Relaxed structures from a DFT study of Zn on Pt's site at the 1/2⟨110⟩ 60° dislocation in Pt (Fm-3m)

They can include metastable forms and reference structures, such as a clean host or a free molecule. Learned potentials proposed many of the starting structures, and made any amorphous part.

The defect in the dipole's cell (Pt629Zn), relaxed in PBEsol with the first 426 atoms held:
630
Lattice="42.2779 0 -0.6929 1.1936 27.1104 0.6847 0 0 8.3149" pbc="T T T"
Pt 24.826 0.915 -0.37
Pt 29.762 0.766 -0.285
Pt 19.886 1.14 -0.294
Pt 26.504 3.087 -0.287
Pt 40.86 10.074 -0.264
Pt 42.398 12.442 -0.335
Pt 14.929 1.365 -0.198
Pt 28.166 5.28 -0.194
Pt 23.306 5.441 -0.23
Pt 39.349 7.726 -0.17
Pt 31.406 2.979 -0.138
Pt 41.211 3.319 -0.053
Pt 33.006 5.25 -0.098
Pt 37.839 5.403 -0.083
Pt 34.724 0.798 -0.013
Pt 39.685 1.034 0.012
Pt 36.293 3.096 -0.031
Pt 20.491 14.74 0.061
Pt 6.497 8.136 0.16
Pt 19.104 19.406 0.208
Pt 20.867 21.591 0.25
Pt 3.283 10.302 0.276
Pt 22.611 23.738 0.27
Pt 24.325 25.874 0.278
Pt 1.832 7.935 0.397
Pt 19.376 26.111 0.375
Pt 3.902 3.552 0.641
Pt 0.425 5.613 0.55
Pt 2.385 1.282 0.67
Pt 5.384 5.79 0.67
Pt 7.409 1.505 0.841
Pt 42.799 23.824 0.782
Pt 39.347 25.862 0.753
Pt 27.291 0.828 1.023
Pt 22.359 1.022 1.047
Pt 17.409 1.259 1.143
Pt 24.053 3.176 1.091
Pt 12.444 1.446 1.191
Pt 28.954 3.017 1.151
Pt 19.124 3.394 1.151
Pt 9.064 3.68 1.159
Pt 30.59 5.237 1.244
Pt 25.738 5.352 1.16
Pt 20.866 5.542 1.173
Pt 15.929 5.752 1.247
Pt 22.625 7.728 1.214
Pt 41.734 7.829 1.162
Pt 32.248 0.738 1.261
Pt 33.849 3.011 1.324
Pt 14.135 3.605 1.255
Pt 35.419 5.313 1.308
Pt 40.266 5.507 1.277
Pt 10.762 5.854 1.346
Pt 17.899 7.949 1.26
Pt 13.284 8.148 1.343
Pt 19.616 10.17 1.302
Pt 37.2 0.908 1.405
Pt 42.171 1.156 1.377
Pt 38.747 3.204 1.353
Pt 8.763 8.133 1.436
Pt 14.958 10.408 1.369
Pt 16.558 12.638 1.411
Pt 2.049 26.11 1.411
Pt 7.009 26.345 1.436
Pt 10.299 10.499 1.458
Pt 11.866 12.784 1.473
Pt 18.149 14.861 1.467
Pt 13.451 15.044 1.499
Pt 8.742 15.061 1.545
Pt 19.773 17.083 1.526
Pt 15.062 17.283 1.539
Pt 10.327 17.362 1.539
Pt 7.154 19.589 1.536
Pt 3.893 21.74 1.505
Pt 8.726 21.892 1.52
Pt 5.439 24.047 1.453
Pt 5.625 10.413 1.583
Pt 7.17 12.741 1.56
Pt 4.032 14.919 1.631
Pt 5.595 17.263 1.58
Pt 2.381 19.417 1.591
Pt 16.719 19.502 1.596
Pt 11.931 19.631 1.558
Pt 13.566 21.857 1.617
Pt 10.327 24.161 1.561
Pt 4.186 8.041 1.68
Pt 0.937 10.184 1.742
Pt 2.468 12.557 1.679
Pt 0.869 17.07 1.684
Pt 18.426 21.693 1.653
Pt 20.14 23.853 1.695
Pt 15.229 24.049 1.711
Pt 21.849 25.993 1.715
Pt 11.971 26.372 1.709
Pt 16.908 26.219 1.792
Pt 2.878 5.714 1.933
Pt 1.406 3.435 2.005
Pt 4.893 1.414 2.082
Pt 41.839 25.987 2.124
Pt 6.46 3.672 2.175
Pt 40.326 23.708 2.189
Pt 42.273 19.314 2.337
Pt 24.826 0.915 2.402
Pt 42.398 12.442 2.437
Pt 29.762 0.766 2.487
Pt 19.886 1.14 2.478
Pt 9.943 1.492 2.474
Pt 26.504 3.087 2.484
Pt 21.594 3.28 2.498
Pt 23.306 5.441 2.541
Pt 40.859 10.074 2.507
Pt 14.929 1.365 2.573
Pt 31.406 2.979 2.634
Pt 16.637 3.508 2.587
Pt 28.166 5.28 2.577
Pt 18.411 5.65 2.59
Pt 8.079 5.824 2.644
Pt 39.349 7.726 2.602
Pt 20.252 7.835 2.617
Pt 36.293 3.096 2.741
Pt 41.211 3.319 2.719
Pt 11.615 3.668 2.662
Pt 33.006 5.25 2.674
Pt 37.839 5.403 2.688
Pt 13.394 5.828 2.683
Pt 15.576 8.061 2.684
Pt 21.955 10.049 2.667
Pt 17.285 10.295 2.717
Pt 34.724 0.798 2.759
Pt 39.685 1.034 2.783
Pt 11.017 8.177 2.773
Pt 12.629 10.482 2.798
Pt 18.898 12.518 2.77
Pt 14.214 12.732 2.826
Pt 20.491 14.74 2.833
Pt 2.986 23.939 2.84
Pt 4.534 26.236 2.789
Pt 6.497 8.136 2.932
Pt 7.97 10.47 2.898
Pt 9.519 12.784 2.899
Pt 15.803 14.967 2.87
Pt 11.096 15.078 2.904
Pt 17.423 17.193 2.923
Pt 7.96 17.331 2.938
Pt 12.695 17.344 2.923
Pt 4.767 19.512 2.939
Pt 9.541 19.634 2.925
Pt 1.466 21.637 2.916
Pt 6.312 21.83 2.886
Pt 11.142 21.902 2.95
Pt 7.883 24.131 2.87
Pt 9.486 26.403 2.935
Pt 3.283 10.302 3.048
Pt 4.817 12.664 3.001
Pt 6.387 15.004 2.968
Pt 3.231 17.173 3.01
Pt 19.104 19.406 2.98
Pt 14.325 19.58 2.967
Pt 20.867 21.591 3.021
Pt 15.994 21.783 3.035
Pt 22.611 23.738 3.042
Pt 12.779 24.121 3.044
Pt 24.325 25.874 3.05
Pt 1.679 14.814 3.077
Pt 17.681 23.958 3.103
Pt 19.376 26.111 3.147
Pt 1.832 7.935 3.169
Pt 14.443 26.308 3.173
Pt 0.425 5.613 3.322
Pt 2.385 1.282 3.441
Pt 3.902 3.552 3.412
Pt 5.385 5.79 3.442
Pt 39.347 25.862 3.524
Pt 7.409 1.505 3.613
Pt 42.799 23.824 3.553
Pt 27.291 0.828 3.794
Pt 22.359 1.022 3.818
Pt 17.409 1.259 3.915
Pt 28.954 3.017 3.923
Pt 24.053 3.176 3.863
Pt 19.124 3.394 3.923
Pt 9.064 3.68 3.931
Pt 25.738 5.352 3.931
Pt 20.866 5.543 3.944
Pt 41.734 7.829 3.933
Pt 32.248 0.738 4.032
Pt 12.444 1.446 3.963
Pt 14.135 3.605 4.027
Pt 30.59 5.237 4.016
Pt 40.266 5.507 4.048
Pt 15.929 5.752 4.018
Pt 22.625 7.728 3.986
Pt 17.9 7.949 4.032
Pt 42.171 1.156 4.149
Pt 33.849 3.011 4.096
Pt 38.747 3.204 4.125
Pt 35.419 5.313 4.079
Pt 10.763 5.854 4.118
Pt 13.284 8.148 4.114
Pt 19.616 10.17 4.074
Pt 14.958 10.408 4.14
Pt 37.2 0.908 4.177
Pt 8.763 8.133 4.208
Pt 10.299 10.499 4.23
Pt 16.558 12.638 4.183
Pt 11.866 12.784 4.245
Pt 18.149 14.861 4.239
Pt 5.439 24.047 4.225
Pt 2.049 26.11 4.182
Pt 7.009 26.345 4.208
Pt 7.17 12.741 4.331
Pt 13.451 15.044 4.271
Pt 8.742 15.061 4.316
Pt 19.773 17.083 4.298
Pt 15.062 17.283 4.311
Pt 10.327 17.362 4.311
Pt 7.153 19.589 4.308
Pt 11.931 19.631 4.33
Pt 3.893 21.74 4.277
Pt 8.726 21.892 4.292
Pt 10.327 24.161 4.332
Pt 5.625 10.413 4.355
Pt 2.468 12.557 4.45
Pt 4.032 14.919 4.403
Pt 5.595 17.263 4.352
Pt 2.381 19.417 4.362
Pt 16.719 19.502 4.367
Pt 18.426 21.693 4.425
Pt 13.566 21.857 4.389
Pt 4.186 8.041 4.452
Pt 0.937 10.184 4.514
Pt 0.869 17.07 4.456
Pt 20.14 23.853 4.467
Pt 15.229 24.049 4.482
Pt 21.849 25.992 4.487
Pt 11.971 26.372 4.48
Pt 16.908 26.219 4.564
Pt 2.878 5.714 4.705
Pt 1.406 3.435 4.777
Pt 4.894 1.414 4.854
Pt 6.46 3.672 4.947
Pt 41.839 25.987 4.895
Pt 40.325 23.708 4.96
Pt 42.273 19.314 5.109
Pt 24.826 0.915 5.174
Pt 19.886 1.14 5.25
Pt 9.943 1.492 5.246
Pt 42.398 12.442 5.208
Pt 29.762 0.766 5.259
Pt 14.929 1.365 5.345
Pt 26.504 3.087 5.256
Pt 21.594 3.28 5.27
Pt 28.166 5.28 5.349
Pt 23.306 5.441 5.313
Pt 40.859 10.074 5.279
Pt 31.406 2.979 5.406
Pt 16.638 3.508 5.359
Pt 11.615 3.668 5.433
Pt 33.006 5.25 5.445
Pt 18.412 5.65 5.362
Pt 8.079 5.824 5.416
Pt 39.349 7.726 5.373
Pt 20.252 7.835 5.389
Pt 21.955 10.049 5.439
Pt 34.724 0.798 5.53
Pt 36.293 3.096 5.513
Pt 41.211 3.319 5.491
Pt 37.839 5.403 5.46
Pt 13.394 5.828 5.455
Pt 15.576 8.061 5.456
Pt 11.017 8.177 5.545
Pt 17.285 10.295 5.489
Pt 18.898 12.518 5.542
Pt 39.685 1.034 5.555
Pt 12.629 10.482 5.569
Pt 14.214 12.732 5.597
Pt 20.491 14.74 5.604
Pt 15.803 14.967 5.641
Pt 2.986 23.939 5.612
Pt 7.883 24.131 5.642
Pt 4.534 26.236 5.56
Pt 6.497 8.136 5.703
Pt 7.97 10.47 5.67
Pt 9.519 12.784 5.67
Pt 6.387 15.004 5.739
Pt 11.096 15.078 5.675
Pt 17.423 17.193 5.695
Pt 7.96 17.331 5.71
Pt 12.695 17.344 5.695
Pt 4.767 19.512 5.711
Pt 9.541 19.634 5.697
Pt 14.325 19.58 5.739
Pt 1.465 21.637 5.688
Pt 6.312 21.83 5.658
Pt 11.142 21.902 5.722
Pt 9.486 26.403 5.706
Pt 3.283 10.302 5.819
Pt 4.817 12.664 5.772
Pt 1.679 14.814 5.848
Pt 3.231 17.173 5.782
Pt 19.104 19.406 5.751
Pt 20.867 21.591 5.793
Pt 15.994 21.783 5.807
Pt 22.61 23.738 5.813
Pt 12.779 24.121 5.815
Pt 24.325 25.874 5.822
Pt 1.832 7.935 5.94
Pt 17.68 23.958 5.875
Pt 19.376 26.111 5.919
Pt 14.443 26.308 5.944
Pt 0.425 5.613 6.093
Pt 2.385 1.282 6.213
Pt 3.902 3.552 6.184
Pt 5.385 5.79 6.213
Pt 42.799 23.824 6.325
Pt 39.347 25.862 6.296
Pt 7.409 1.505 6.384
Pt 27.291 0.828 6.566
Pt 22.359 1.022 6.59
Pt 24.053 3.176 6.634
Pt 17.409 1.259 6.687
Pt 12.444 1.446 6.735
Pt 28.954 3.017 6.695
Pt 19.124 3.394 6.695
Pt 9.064 3.68 6.702
Pt 25.738 5.352 6.703
Pt 20.866 5.543 6.716
Pt 41.734 7.829 6.705
Pt 32.248 0.738 6.804
Pt 14.135 3.605 6.798
Pt 30.59 5.237 6.788
Pt 40.266 5.507 6.82
Pt 15.929 5.752 6.79
Pt 22.625 7.728 6.758
Pt 17.9 7.949 6.803
Pt 19.616 10.17 6.846
Pt 37.2 0.908 6.948
Pt 42.171 1.156 6.921
Pt 33.849 3.011 6.867
Pt 38.747 3.204 6.897
Pt 35.419 5.313 6.851
Pt 10.762 5.854 6.889
Pt 13.284 8.148 6.886
Pt 14.958 10.408 6.912
Pt 8.763 8.133 6.98
Pt 10.299 10.499 7.002
Pt 16.558 12.638 6.954
Pt 11.866 12.784 7.017
Pt 18.149 14.861 7.011
Pt 13.451 15.044 7.042
Pt 3.893 21.74 7.048
Pt 5.439 24.047 6.996
Pt 2.049 26.11 6.954
Pt 7.009 26.345 6.979
Pt 5.625 10.413 7.126
Pt 7.17 12.741 7.103
Pt 8.742 15.061 7.088
Pt 19.773 17.083 7.07
Pt 5.595 17.263 7.123
Pt 15.062 17.283 7.083
Pt 10.327 17.362 7.083
Pt 2.381 19.417 7.134
Pt 16.719 19.502 7.139
Pt 7.153 19.589 7.08
Pt 11.931 19.631 7.101
Pt 8.726 21.892 7.063
Pt 10.327 24.161 7.104
Pt 4.186 8.041 7.224
Pt 2.468 12.557 7.222
Pt 4.032 14.919 7.174
Pt 0.869 17.07 7.227
Pt 18.426 21.693 7.196
Pt 13.566 21.857 7.16
Pt 20.14 23.853 7.239
Pt 0.937 10.184 7.286
Pt 15.229 24.049 7.254
Pt 21.849 25.992 7.259
Pt 16.908 26.219 7.336
Pt 11.971 26.372 7.252
Pt 1.406 3.435 7.549
Pt 2.878 5.714 7.477
Pt 4.893 1.414 7.625
Pt 6.46 3.672 7.718
Pt 40.325 23.708 7.732
Pt 41.839 25.987 7.667
Pt 42.273 19.314 7.88
Pt 9.943 1.492 8.018
Pt 21.594 3.28 8.042
Pt 16.637 3.508 8.131
Pt 18.411 5.65 8.134
Pt 11.615 3.668 8.205
Pt 8.079 5.824 8.187
Pt 13.393 5.828 8.227
Pt 20.252 7.835 8.16
Pt 15.576 8.061 8.227
Pt 21.955 10.049 8.211
Pt 11.017 8.177 8.317
Pt 17.285 10.295 8.261
Pt 12.629 10.482 8.341
Pt 18.898 12.518 8.314
Pt 4.533 26.236 8.332
Pt 7.97 10.47 8.442
Pt 14.214 12.732 8.369
Pt 9.519 12.784 8.442
Pt 15.803 14.967 8.413
Pt 11.096 15.078 8.447
Pt 6.312 21.83 8.429
Pt 2.986 23.939 8.384
Pt 7.883 24.131 8.414
Pt 4.817 12.664 8.544
Pt 6.387 15.004 8.511
Pt 17.423 17.193 8.467
Pt 7.96 17.331 8.482
Pt 12.695 17.344 8.467
Pt 4.767 19.512 8.483
Pt 9.541 19.634 8.468
Pt 14.325 19.58 8.511
Pt 1.465 21.637 8.46
Pt 11.142 21.902 8.493
Pt 9.485 26.403 8.478
Pt 1.679 14.814 8.62
Pt 3.231 17.173 8.554
Pt 15.994 21.783 8.578
Pt 17.68 23.958 8.647
Pt 12.779 24.121 8.587
Pt 14.443 26.308 8.716
Pt 39.259 14.588 -0.263
Pt 25.012 7.633 -0.173
Pt 36.133 9.883 -0.16
Pt 37.692 12.229 -0.213
Pt 29.801 7.513 -0.136
Pt 34.576 7.556 -0.115
Pt 26.666 9.849 -0.118
Pt 31.403 9.794 -0.118
Pt 28.275 12.09 -0.078
Pt 32.984 12.102 -0.125
Pt 29.879 14.386 -0.054
Pt 34.554 14.409 -0.143
Pt 23.58 12.272 -0.046
Pt 25.176 14.498 0.008
Pt 26.779 16.726 0.048
Zn 31.431 16.659 -0.045
Pt 32.957 18.995 -0.02
Pt 22.11 16.962 0.119
Pt 28.427 18.987 0.075
Pt 30.997 21.272 0.072
Pt 23.823 19.184 0.16
Pt 25.814 21.381 0.172
Pt 27.604 23.526 0.164
Pt 29.291 25.687 0.233
Pt 32.673 23.461 0.272
Pt 34.325 25.639 0.584
Pt 36.344 21.346 0.754
Pt 37.831 23.589 0.781
Pt 41.305 21.53 0.871
Pt 39.893 19.209 1.017
Pt 40.047 12.33 1.114
Pt 41.607 14.702 1.06
Pt 38.441 16.843 1.134
Pt 27.407 7.556 1.227
Pt 38.497 9.972 1.181
Pt 35.337 12.145 1.225
Pt 36.907 14.484 1.189
Pt 32.189 7.512 1.267
Pt 36.962 7.632 1.253
Pt 29.037 9.799 1.27
Pt 33.768 9.817 1.251
Pt 24.306 9.941 1.271
Pt 30.634 12.085 1.286
Pt 25.927 12.169 1.323
Pt 32.202 14.39 1.278
Pt 33.722 16.678 1.269
Pt 35.22 18.996 1.258
Pt 21.238 12.392 1.36
Pt 27.523 14.408 1.363
Pt 22.83 14.613 1.421
Pt 29.118 16.654 1.375
Pt 30.688 18.944 1.403
Pt 24.44 16.837 1.471
Pt 26.141 19.07 1.506
Pt 28.363 21.306 1.507
Pt 30.126 23.464 1.533
Pt 21.475 19.299 1.576
Pt 33.662 21.316 1.56
Pt 23.325 21.485 1.602
Pt 25.101 23.624 1.603
Pt 26.807 25.767 1.62
Pt 31.79 25.647 1.724
Pt 35.278 23.471 2.019
Pt 36.842 25.73 2.112
Pt 38.852 21.429 2.259
Pt 40.79 16.961 2.444
Pt 39.259 14.588 2.508
Pt 37.538 19.102 2.502
Pt 29.801 7.511 2.636
Pt 25.012 7.633 2.598
Pt 36.133 9.882 2.611
Pt 37.694 12.227 2.559
Pt 34.545 14.416 2.626
Pt 36.103 16.731 2.605
Pt 34.576 7.554 2.655
Pt 31.403 9.785 2.652
Pt 26.668 9.853 2.653
Pt 28.28 12.097 2.693
Pt 32.987 12.081 2.651
Pt 23.58 12.272 2.726
Pt 29.864 14.362 2.715
Pt 31.427 16.643 2.696
Pt 32.944 19.006 2.746
Pt 25.171 14.496 2.779
Pt 26.761 16.726 2.826
Pt 28.43 18.975 2.843
Pt 31.018 21.287 2.85
Pt 22.11 16.962 2.891
Pt 23.824 19.185 2.932
Pt 25.817 21.383 2.943
Pt 27.608 23.525 2.936
Pt 32.683 23.47 3.045
Pt 29.292 25.688 3.005
Pt 34.329 25.64 3.356
Pt 36.348 21.349 3.526
Pt 41.306 21.531 3.642
Pt 37.832 23.59 3.553
Pt 41.607 14.703 3.831
Pt 39.895 19.211 3.789
Pt 40.048 12.331 3.885
Pt 38.449 16.844 3.907
Pt 32.188 7.506 4.04
Pt 27.406 7.558 3.998
Pt 36.962 7.632 4.024
Pt 29.036 9.798 4.042
Pt 33.77 9.806 4.025
Pt 24.307 9.941 4.042
Pt 38.497 9.972 3.953
Pt 35.339 12.145 3.994
Pt 36.905 14.481 3.958
Pt 35.219 19.004 4.023
Pt 30.634 12.068 4.06
Pt 25.927 12.169 4.095
Pt 21.237 12.391 4.132
Pt 27.515 14.408 4.137
Pt 32.203 14.371 4.063
Pt 33.74 16.681 4.063
Pt 22.829 14.611 4.193
Pt 29.109 16.648 4.159
Pt 24.434 16.838 4.246
Pt 30.693 18.949 4.185
Pt 26.144 19.075 4.278
Pt 21.474 19.299 4.348
Pt 28.37 21.3 4.276
Pt 33.665 21.317 4.333
Pt 30.128 23.468 4.305
Pt 23.327 21.485 4.374
Pt 25.102 23.625 4.375
Pt 26.807 25.767 4.392
Pt 31.792 25.65 4.496
Pt 35.28 23.472 4.793
Pt 36.843 25.73 4.884
Pt 38.852 21.428 5.031
Pt 40.79 16.961 5.216
Pt 37.694 12.227 5.33
Pt 39.259 14.588 5.28
Pt 37.536 19.102 5.273
Pt 29.801 7.512 5.408
Pt 25.012 7.633 5.37
Pt 34.576 7.554 5.428
Pt 31.403 9.784 5.425
Pt 26.668 9.854 5.426
Pt 36.133 9.882 5.383
Pt 32.987 12.081 5.413
Pt 34.547 14.414 5.404
Pt 36.105 16.732 5.367
Pt 28.28 12.098 5.466
Pt 23.58 12.272 5.498
Pt 29.865 14.363 5.49
Pt 31.425 16.649 5.534
Pt 32.943 19.009 5.528
Pt 25.172 14.497 5.553
Pt 26.764 16.726 5.588
Pt 28.432 18.974 5.619
Pt 31.018 21.286 5.608
Pt 22.11 16.962 5.661
Pt 23.823 19.185 5.703
Pt 25.817 21.383 5.715
Pt 27.608 23.525 5.707
Pt 32.681 23.47 5.816
Pt 29.292 25.688 5.776
Pt 34.329 25.64 6.127
Pt 36.346 21.348 6.298
Pt 37.832 23.59 6.326
Pt 41.305 21.53 6.414
Pt 41.607 14.702 6.603
Pt 39.894 19.208 6.561
Pt 38.497 9.972 6.725
Pt 40.047 12.33 6.657
Pt 36.907 14.484 6.729
Pt 38.442 16.843 6.681
Pt 32.19 7.511 6.812
Pt 27.407 7.556 6.769
Pt 36.962 7.632 6.796
Pt 29.037 9.799 6.813
Pt 33.768 9.817 6.798
Pt 24.305 9.941 6.813
Pt 30.634 12.082 6.833
Pt 35.338 12.144 6.764
Pt 32.203 14.386 6.844
Pt 33.732 16.678 6.848
Pt 35.22 18.998 6.793
Pt 25.928 12.169 6.866
Pt 21.238 12.393 6.903
Pt 27.526 14.41 6.911
Pt 22.831 14.614 6.965
Pt 29.127 16.657 6.952
Pt 24.441 16.837 7.019
Pt 30.688 18.942 6.973
Pt 26.142 19.07 7.048
Pt 28.365 21.307 7.046
Pt 21.474 19.299 7.119
Pt 33.664 21.317 7.102
Pt 23.325 21.485 7.145
Pt 30.127 23.465 7.077
Pt 25.101 23.624 7.147
Pt 26.807 25.768 7.163
Pt 31.791 25.648 7.268
Pt 35.276 23.472 7.564
Pt 36.841 25.729 7.656
Pt 38.851 21.426 7.803
Pt 40.79 16.96 7.987
Pt 37.533 19.099 8.045
Pt 36.088 16.728 8.145
